Relaxed structures from a DFT study of cyclo[C(C(CH3)2)CHCHC(CH3)(O)CHCH] adsorbed on Ru(10-11)

They can include metastable forms and reference structures, such as a clean host or a free molecule. Learned potentials proposed many of the starting structures, and made any amorphous part.

A slab (C10H13ORu96), relaxed in rev-vdW-DF2 with the first 48 atoms held:
120
Lattice="12.7002 0 0 -2.2867 12.4927 0 0 0 25" pbc="T T F"
Ru -0.196 1.928 6
Ru 6.154 1.928 6
Ru 1.54 4.01 6
Ru 7.89 4.01 6
Ru 3.275 6.092 6
Ru 9.625 6.092 6
Ru -1.339 8.174 6
Ru 5.011 8.174 6
Ru 0.396 10.256 6
Ru 6.746 10.256 6
Ru 2.132 12.338 6
Ru 8.482 12.338 6
Ru 2.401 1.528 6.343
Ru 8.751 1.528 6.343
Ru 4.136 3.61 6.343
Ru 10.486 3.61 6.343
Ru -0.478 5.692 6.343
Ru 5.872 5.692 6.343
Ru 1.257 7.774 6.343
Ru 7.607 7.774 6.343
Ru 2.993 9.856 6.343
Ru 9.343 9.856 6.343
Ru -1.622 11.938 6.343
Ru 4.728 11.938 6.343
Ru 4.419 1.61 8.058
Ru 10.769 1.61 8.058
Ru -0.196 3.692 8.058
Ru 6.154 3.692 8.058
Ru 1.54 5.774 8.058
Ru 7.89 5.774 8.058
Ru 3.275 7.856 8.058
Ru 9.625 7.856 8.058
Ru -1.339 9.939 8.058
Ru 5.011 9.939 8.058
Ru 0.396 12.021 8.058
Ru 6.746 12.021 8.058
Ru 0.665 1.21 8.401
Ru 7.015 1.21 8.401
Ru 2.401 3.292 8.401
Ru 8.751 3.292 8.401
Ru 4.136 5.374 8.401
Ru 10.486 5.374 8.401
Ru -0.478 7.456 8.401
Ru 5.872 7.456 8.401
Ru 1.257 9.539 8.401
Ru 7.607 9.539 8.401
Ru 2.993 11.621 8.401
Ru 9.343 11.621 8.401
Ru 4.41 3.388 10.144
Ru 6.15 5.462 10.148
Ru 7.884 7.542 10.148
Ru 1.533 7.553 10.149
Ru 3.269 9.626 10.145
Ru 9.611 9.627 10.144
Ru 4.996 11.707 10.15
Ru 2.682 1.291 10.151
Ru 9.03 1.304 10.15
Ru 10.751 3.389 10.174
Ru -0.208 5.458 10.15
Ru -1.339 11.704 10.151
Ru 5.273 0.901 10.476
Ru 11.617 0.915 10.481
Ru 0.64 2.983 10.48
Ru 7.03 2.997 10.5
Ru 8.765 5.045 10.526
Ru 2.379 5.065 10.478
Ru 4.132 7.139 10.472
Ru 10.467 7.121 10.5
Ru -0.488 9.226 10.476
Ru 5.871 9.226 10.472
Ru 1.253 11.306 10.477
Ru 7.595 11.323 10.478
Ru 0.998 0.932 12.128
Ru 7.287 0.942 12.132
Ru 2.715 3.033 12.127
Ru 4.419 5.12 12.138
Ru -0.166 7.238 12.131
Ru 6.131 7.24 12.128
Ru 1.564 9.294 12.139
Ru 7.908 9.306 12.138
Ru 3.289 11.364 12.139
Ru 9.654 11.358 12.128
Ru 9.053 3.002 12.263
Ru 10.826 5.13 12.264
Ru 9.863 0.505 12.413
Ru 3.55 0.579 12.433
Ru 5.26 2.669 12.411
Ru 0.729 4.783 12.413
Ru 2.404 6.835 12.42
Ru 4.126 8.912 12.426
Ru 10.471 8.921 12.411
Ru -0.482 10.978 12.433
Ru 5.859 10.98 12.42
Ru 6.944 4.726 12.47
Ru 8.749 6.893 12.47
Ru 11.748 2.56 12.551
O 7.866 5.793 14.009
C 9.725 2.628 14.402
C 8.622 3.539 14.37
C 11.317 4.546 14.402
C 10.219 5.463 14.371
C 11.108 3.1 14.532
H 9.511 1.604 14.728
H 7.66 3.137 14.709
H -0.416 4.946 14.728
C 8.835 4.986 14.747
H 10.436 6.482 14.71
C 12.203 2.192 14.76
H 11.056 0.3 14.853
H 1.149 3.669 14.851
H 0.094 0.144 15.099
H 1.626 1.989 15.092
C 11.932 0.799 15.294
C 0.823 2.715 15.291
C 8.551 5.22 16.232
H 11.785 0.844 16.392
H 0.754 2.848 16.389
H 7.522 4.913 16.47
H 8.663 6.288 16.472
H 9.252 4.638 16.849

A slab (C10H13ORu96), relaxed in rev-vdW-DF2 with the first 48 atoms held:
120
Lattice="12.7002 0 0 -2.2867 12.4927 0 0 0 25" pbc="T T F"
Ru -0.196 1.928 6
Ru 6.154 1.928 6
Ru 1.54 4.01 6
Ru 7.89 4.01 6
Ru 3.275 6.092 6
Ru 9.625 6.092 6
Ru -1.339 8.174 6
Ru 5.011 8.174 6
Ru 0.396 10.256 6
Ru 6.746 10.256 6
Ru 2.132 12.338 6
Ru 8.482 12.338 6
Ru 2.401 1.528 6.343
Ru 8.751 1.528 6.343
Ru 4.136 3.61 6.343
Ru 10.486 3.61 6.343
Ru -0.478 5.692 6.343
Ru 5.872 5.692 6.343
Ru 1.257 7.774 6.343
Ru 7.607 7.774 6.343
Ru 2.993 9.856 6.343
Ru 9.343 9.856 6.343
Ru -1.622 11.938 6.343
Ru 4.728 11.938 6.343
Ru 4.419 1.61 8.058
Ru 10.769 1.61 8.058
Ru -0.196 3.692 8.058
Ru 6.154 3.692 8.058
Ru 1.54 5.774 8.058
Ru 7.89 5.774 8.058
Ru 3.275 7.856 8.058
Ru 9.625 7.856 8.058
Ru -1.339 9.939 8.058
Ru 5.011 9.939 8.058
Ru 0.396 12.021 8.058
Ru 6.746 12.021 8.058
Ru 0.665 1.21 8.401
Ru 7.015 1.21 8.401
Ru 2.401 3.292 8.401
Ru 8.751 3.292 8.401
Ru 4.136 5.374 8.401
Ru 10.486 5.374 8.401
Ru -0.478 7.456 8.401
Ru 5.872 7.456 8.401
Ru 1.257 9.539 8.401
Ru 7.607 9.539 8.401
Ru 2.993 11.621 8.401
Ru 9.343 11.621 8.401
Ru 4.43 3.377 10.132
Ru 10.767 3.386 10.141
Ru 1.524 7.548 10.146
Ru -1.353 11.705 10.138
Ru 2.665 1.301 10.175
Ru 9.034 1.299 10.151
Ru -0.197 5.455 10.155
Ru 6.147 5.455 10.161
Ru 7.884 7.538 10.154
Ru 3.265 9.637 10.159
Ru 9.615 9.622 10.151
Ru 4.999 11.713 10.156
Ru 5.258 0.915 10.5
Ru 11.612 0.895 10.463
Ru 0.663 2.985 10.467
Ru 7.009 2.989 10.479
Ru 2.408 5.055 10.478
Ru 8.744 5.056 10.493
Ru 4.13 7.149 10.482
Ru 10.476 7.145 10.476
Ru -0.483 9.237 10.48
Ru 5.864 9.224 10.483
Ru 1.241 11.33 10.492
Ru 7.592 11.3 10.478
Ru 0.894 0.963 12.101
Ru 7.335 0.966 12.135
Ru 9.117 3.01 12.14
Ru 2.703 3.069 12.142
Ru 4.436 5.146 12.13
Ru 10.815 5.094 12.147
Ru -0.18 7.207 12.146
Ru 6.182 7.208 12.14
Ru 1.559 9.299 12.146
Ru 7.913 9.275 12.146
Ru 9.622 11.349 12.127
Ru 3.295 11.38 12.151
Ru 9.872 0.548 12.423
Ru 7.053 4.744 12.442
Ru 8.763 6.824 12.422
Ru 2.394 6.855 12.41
Ru 4.13 8.916 12.428
Ru 10.481 8.901 12.426
Ru -0.515 10.949 12.409
Ru 5.865 10.991 12.422
Ru 5.35 2.616 12.548
Ru 0.688 4.779 12.46
Ru 3.454 0.508 12.573
Ru 11.639 2.649 12.565
O 0.294 1.627 13.928
C 2.017 3.354 14.153
C 3.439 3.62 14.23
H 1.375 4.237 14.436
H 3.724 4.672 14.395
C 4.426 2.584 14.549
C 2.518 0.937 14.567
H 7.294 4.493 14.57
C 3.913 1.217 14.651
C 1.464 2.042 14.69
C 5.832 2.868 14.722
H 6.58 0.803 14.891
H 5.604 5.066 14.874
H -0.105 12.484 15.008
H 4.57 0.462 15.083
H 7.796 2.071 15.108
C 6.313 4.255 15.077
C 6.745 1.808 15.305
C 1.003 2.191 16.142
H 6.587 4.309 16.149
H 0.209 2.951 16.201
H 6.616 1.756 16.404
H 0.605 1.236 16.512
H 1.843 2.502 16.782

A slab (C10H13ORu96), relaxed in rev-vdW-DF2 with the first 48 atoms held:
120
Lattice="12.7002 0 0 -2.2867 12.4927 0 0 0 25" pbc="T T F"
Ru -0.196 1.928 6
Ru 6.154 1.928 6
Ru 1.54 4.01 6
Ru 7.89 4.01 6
Ru 3.275 6.092 6
Ru 9.625 6.092 6
Ru -1.339 8.174 6
Ru 5.011 8.174 6
Ru 0.396 10.256 6
Ru 6.746 10.256 6
Ru 2.132 12.338 6
Ru 8.482 12.338 6
Ru 2.401 1.528 6.343
Ru 8.751 1.528 6.343
Ru 4.136 3.61 6.343
Ru 10.486 3.61 6.343
Ru -0.478 5.692 6.343
Ru 5.872 5.692 6.343
Ru 1.257 7.774 6.343
Ru 7.607 7.774 6.343
Ru 2.993 9.856 6.343
Ru 9.343 9.856 6.343
Ru -1.622 11.938 6.343
Ru 4.728 11.938 6.343
Ru 4.419 1.61 8.058
Ru 10.769 1.61 8.058
Ru -0.196 3.692 8.058
Ru 6.154 3.692 8.058
Ru 1.54 5.774 8.058
Ru 7.89 5.774 8.058
Ru 3.275 7.856 8.058
Ru 9.625 7.856 8.058
Ru -1.339 9.939 8.058
Ru 5.011 9.939 8.058
Ru 0.396 12.021 8.058
Ru 6.746 12.021 8.058
Ru 0.665 1.21 8.401
Ru 7.015 1.21 8.401
Ru 2.401 3.292 8.401
Ru 8.751 3.292 8.401
Ru 4.136 5.374 8.401
Ru 10.486 5.374 8.401
Ru -0.478 7.456 8.401
Ru 5.872 7.456 8.401
Ru 1.257 9.539 8.401
Ru 7.607 9.539 8.401
Ru 2.993 11.621 8.401
Ru 9.343 11.621 8.401
Ru 2.674 1.3 10.146
Ru 4.41 3.385 10.128
Ru -0.197 5.471 10.15
Ru 6.132 5.471 10.125
Ru 1.54 7.542 10.149
Ru 9.625 9.623 10.147
Ru 9.041 1.281 10.2
Ru 10.755 3.381 10.158
Ru 7.882 7.54 10.156
Ru 3.266 9.628 10.152
Ru -1.348 11.703 10.152
Ru 5.014 11.701 10.172
Ru 5.283 0.9 10.48
Ru 11.614 0.9 10.479
Ru 0.648 2.972 10.484
Ru 7.026 2.982 10.474
Ru 8.734 5.046 10.493
Ru 2.394 5.058 10.472
Ru 4.143 7.139 10.479
Ru 10.479 7.146 10.484
Ru -0.477 9.22 10.481
Ru 5.868 9.23 10.479
Ru 1.248 11.309 10.479
Ru 7.592 11.297 10.459
Ru 0.964 0.944 12.143
Ru 2.691 3.039 12.142
Ru 4.419 5.132 12.139
Ru 10.814 5.145 12.127
Ru -0.166 7.21 12.148
Ru 6.17 7.214 12.142
Ru 1.564 9.278 12.145
Ru 7.922 9.273 12.131
Ru 3.275 11.353 12.134
Ru 9.657 11.351 12.126
Ru 7.28 0.941 12.189
Ru 9.079 3.08 12.178
Ru 3.518 0.567 12.416
Ru 5.214 2.663 12.427
Ru 11.694 2.686 12.413
Ru 0.675 4.757 12.423
Ru 2.407 6.825 12.429
Ru 8.756 6.834 12.43
Ru 4.137 8.909 12.419
Ru 10.488 8.906 12.426
Ru -0.479 10.985 12.427
Ru 7.006 4.748 12.496
Ru 5.865 10.926 12.482
Ru 9.996 0.581 12.573
C 6.791 2.124 14.119
O 6.895 11.802 14.063
C 7.235 0.756 14.31
C 9.13 2.94 14.331
C 7.712 3.272 14.286
H 5.728 2.294 14.439
C 9.591 1.549 14.468
H 6.46 0.056 14.648
C 7.21 4.606 14.648
H 9.135 5.689 14.558
C 8.617 0.441 14.834
H 9.793 3.7 14.753
H 10.541 1.458 15.016
H 5.086 4.103 15.021
C 8.218 5.612 15.18
H 7.756 6.609 15.235
C 5.902 4.721 15.418
H 5.551 5.764 15.392
H 8.556 5.35 16.203
C 8.611 0.048 16.303
H 6.062 4.445 16.479
H 5.665 11.673 16.461
H 7.34 12.277 16.63
H 8.244 0.887 16.916
